Relaxed structures: P63/mmc MnSb(10-10) on Aea2 Si2CN4(100)

4 cells of MnSb(10-10) on 3 of Si2CN4(100), with [1-213] along [011]; the film is strained by +4.1% and +2.1% in the plane and −3.4% along its normal. The learned potential PET-MAD placed the film on the substrate, for up to three pairs of terminations. DFT then relaxed up to 6 Å on each side of the interface, with the rest of the substrate held and the rest of the film rigid, and the same atoms of each slab alone.

The strained slab of P63/mmc MnSb(10-10) alone (32 Mn and 32 Sb atoms), relaxed in r2SCAN+rVV10:
64
Lattice="-2.4176 6.9684 0 -12.0878 -6.9684 0 0 0 25.92" pbc="T T F"
Sb -12.555 -2.305 6.631
Sb -5.302 -2.305 6.631
Sb -10.138 1.179 6.631
Sb -2.885 1.179 6.631
Mn -12.62 -4.877 7.801
Mn -7.656 -3.218 7.801
Mn -10.202 -1.393 7.801
Mn -2.949 -1.393 7.801
Mn -12.491 0.267 7.801
Mn -5.238 0.266 7.801
Mn -7.784 2.091 7.801
Mn -2.821 3.751 7.801
Sb -10.138 -4.048 8.742
Sb -7.72 -0.563 8.742
Sb -5.302 2.921 8.742
Sb -2.885 6.405 8.742
Sb -11.347 -0.563 10.185
Sb -4.094 -0.563 10.185
Sb -8.929 2.921 10.185
Sb -1.676 2.921 10.185
Mn -8.952 -4.904 11.198
Mn -11.323 -3.191 11.198
Mn -13.787 -1.42 11.198
Mn -6.534 -1.42 11.198
Mn -8.906 0.293 11.198
Mn -1.653 0.293 11.198
Mn -4.117 2.064 11.198
Mn -6.488 3.778 11.198
Sb -11.347 -5.79 12.385
Sb -8.929 -2.305 12.385
Sb -6.511 1.179 12.385
Sb -4.094 4.663 12.385
Sb -12.555 -2.305 13.535
Sb -5.303 -2.305 13.535
Sb -10.138 1.179 13.535
Sb -2.885 1.179 13.535
Mn -12.555 -4.918 14.685
Mn -7.72 -3.176 14.685
Mn -10.138 -1.434 14.685
Mn -2.885 -1.434 14.685
Mn -12.555 0.308 14.685
Mn -5.303 0.308 14.685
Mn -7.72 2.05 14.685
Mn -2.885 3.792 14.685
Sb -10.138 -4.047 15.835
Sb -7.72 -0.563 15.835
Sb -5.303 2.921 15.835
Sb -2.885 6.405 15.835
Sb -11.347 -0.563 16.985
Sb -4.094 -0.563 16.985
Sb -8.929 2.921 16.985
Sb -1.676 2.921 16.985
Mn -8.929 -4.918 18.135
Mn -11.347 -3.176 18.135
Mn -13.764 -1.434 18.135
Mn -6.511 -1.434 18.135
Mn -8.929 0.308 18.135
Mn -1.676 0.308 18.135
Mn -4.094 2.05 18.135
Mn -6.511 3.792 18.135
Sb -11.347 -5.79 19.285
Sb -8.929 -2.305 19.285
Sb -6.511 1.179 19.285
Sb -4.094 4.663 19.285
